Relaxed structures: Ir(001) on Sr-ended SrZrO3(010) (orthorhombic perovskite structure)

The metal film is strained to fit the substrate, and the learned potential PET-MAD placed it. DFT then relaxed the substrate's upper half and the film's two nearest planes, with the rest of the film rigid.

The substrate's slab alone (24 O, 8 Sr and 8 Zr atoms), relaxed in r2SCAN+rVV10:
40
Lattice="5.7761 5.8243 0 -5.7761 5.8243 0 0 0 25.4028" pbc="T T F"
O 1.296 4.221 5.501
O -4.184 7.133 5.5
O 1.592 7.133 5.5
O 1.295 10.045 5.501
Zr 2.826 2.943 5.811
Zr -5.714 5.855 5.811
Zr 0.062 5.855 5.811
Zr 2.826 8.767 5.811
O -1.344 1.547 6.087
O -1.545 4.459 6.087
O 4.231 4.459 6.087
O -1.344 7.371 6.087
O 2.453 2.802 7.75
Sr -0.039 3.093 7.75
O -5.341 5.714 7.75
O 0.435 5.714 7.75
Sr -2.849 6.005 7.75
Sr 2.927 6.005 7.75
O 2.453 8.626 7.75
Sr -0.039 8.917 7.75
O -1.167 1.727 9.578
O -1.716 4.639 9.578
O 4.06 4.639 9.578
O -1.167 7.551 9.578
Zr 0.02 5.793 9.861
Zr -2.905 8.706 9.861
Zr 2.871 8.706 9.861
Zr 0.02 11.617 9.861
O 1.153 4.065 10.102
O -4.036 6.976 10.101
O 1.74 6.976 10.101
O 1.153 9.889 10.102
Sr -0.121 2.667 11.699
Sr -2.765 5.579 11.699
Sr 3.011 5.579 11.699
Sr -0.121 8.491 11.699
O -2.522 3.07 11.854
O -0.36 5.982 11.855
O 5.416 5.982 11.855
O -2.522 8.894 11.854

The strained film alone (36 Ir atoms), relaxed in r2SCAN+rVV10:
36
Lattice="5.7761 5.8243 0 -5.7761 5.8243 0 0 0 25.4028" pbc="T T F"
Ir -0.555 2.829 14.219
Ir -2.481 4.77 14.219
Ir 1.37 4.77 14.219
Ir -4.406 6.712 14.219
Ir -0.555 6.712 14.219
Ir 3.295 6.712 14.219
Ir -2.481 8.653 14.219
Ir 1.37 8.653 14.219
Ir -0.555 10.595 14.219
Ir -0.555 0.888 16.018
Ir -2.48 2.829 16.018
Ir 1.371 2.829 16.018
Ir -4.405 4.771 16.018
Ir -0.555 4.771 16.018
Ir 3.296 4.771 16.018
Ir -2.48 6.712 16.018
Ir 1.371 6.712 16.018
Ir -0.555 8.654 16.018
Ir -0.554 2.83 17.939
Ir -2.48 4.772 17.939
Ir 1.371 4.772 17.939
Ir -4.405 6.713 17.939
Ir -0.554 6.713 17.939
Ir 3.296 6.713 17.939
Ir -2.48 8.655 17.939
Ir 1.371 8.655 17.939
Ir -0.554 10.596 17.939
Ir -0.554 0.889 19.857
Ir -2.48 2.83 19.857
Ir 1.371 2.83 19.857
Ir -4.405 4.772 19.857
Ir -0.554 4.772 19.857
Ir 3.296 4.772 19.857
Ir -2.48 6.713 19.857
Ir 1.371 6.713 19.857
Ir -0.554 8.655 19.857
